Relaxed surfaces of BaSi2 (Pnma)

Miller indices refer to the conventional cell with roughly a = 8.9 Å, b = 6.8 Å, c = 11.6 Å. A slab's termination, or an adsorbate's site, needn't be the most stable one. Unless it was free, the lattice is the bulk crystal's, which may come from another functional.

A (010) slab (24 Ba and 48 Si atoms), relaxed in r2SCAN with the first 28 atoms held:
72
Lattice="8.9902 0 0 0 11.5494 0 0 0 35.0061" pbc="T T F"
Si 1.741 7.447 13.652
Si 6.236 9.877 13.652
Si 2.754 1.673 14.627
Si 7.249 4.102 14.627
Si 0.774 1.038 15.821
Ba 5.91 1.099 15.821
Ba 1.415 4.676 15.821
Si 5.269 4.737 15.821
Si 7.214 6.167 15.821
Ba 4.366 7.989 15.821
Ba 8.861 9.335 15.821
Si 2.719 11.157 15.821
Si 2.754 1.673 17.016
Si 7.249 4.102 17.016
Si 1.741 7.447 17.99
Si 6.236 9.877 17.99
Si 6.271 0.392 19.185
Ba 0.129 2.214 19.185
Ba 4.624 3.56 19.185
Si 1.776 5.383 19.185
Si 3.721 6.812 19.185
Ba 7.576 6.874 19.185
Ba 3.08 10.45 19.185
Si 8.216 10.512 19.185
Si 1.741 7.447 20.379
Si 6.236 9.877 20.379
Si 2.754 1.673 21.354
Si 7.249 4.102 21.354
Si 2.809 1.574 7.861
Si 7.304 4.2 7.861
Si 0.839 0.923 9.02
Ba 5.909 1.431 9.018
Ba 1.414 4.344 9.018
Si 5.335 4.851 9.02
Si 7.313 6.255 9.061
Si 2.818 11.069 9.061
Ba 4.459 8.012 9.338
Ba 8.954 9.312 9.338
Si 2.774 1.549 10.31
Si 7.269 4.226 10.31
Si 1.812 7.379 11.246
Si 6.307 9.945 11.246
Ba 0.144 2.22 12.41
Ba 4.639 3.555 12.41
Si 6.304 0.414 12.466
Si 1.809 5.361 12.466
Si 3.744 6.805 12.533
Ba 7.578 6.841 12.472
Ba 3.082 10.483 12.472
Si 8.239 10.519 12.533
Si 0.751 1.03 22.473
Ba 5.908 1.066 22.534
Ba 1.413 4.709 22.534
Si 5.246 4.744 22.473
Si 7.182 6.189 22.54
Si 2.686 11.135 22.54
Ba 4.351 7.994 22.596
Ba 8.847 9.33 22.596
Si 2.683 1.605 23.76
Si 7.178 4.17 23.76
Si 1.721 7.324 24.696
Si 6.216 10 24.696
Ba 0.037 2.237 25.668
Ba 4.532 3.537 25.668
Si 6.172 0.48 25.945
Si 1.677 5.294 25.945
Si 3.656 6.698 25.987
Ba 7.576 7.205 25.988
Ba 3.081 10.119 25.988
Si 8.151 10.626 25.987
Si 1.686 7.349 27.145
Si 6.181 9.975 27.145
